Relaxed crystal structures

ScH2 (Fm-3m), relaxed in r2SCAN+rVV10:
{"group": "Fm-3m", "cell": {"a": 4.752}, "sites": [["Sc", "4a", 0, 0, 0], ["H", "8c", 0.25, 0.25, 0.25]]}

ScH3 (Fm-3m), relaxed in r2SCAN+rVV10:
{"group": "Fm-3m", "cell": {"a": 4.737}, "sites": [["Sc", "4a", 0, 0, 0], ["H", "8c", 0.25, 0.25, 0.25], ["H", "4b", 0.5, 0.5, 0.5]]}

ScPb (Fm-3m), relaxed in r2SCAN+rVV10:
{"group": "Fm-3m", "cell": {"a": 5.95}, "sites": [["Sc", "4a", 0, 0, 0], ["Pb", "4b", 0.5, 0.5, 0.5]]}
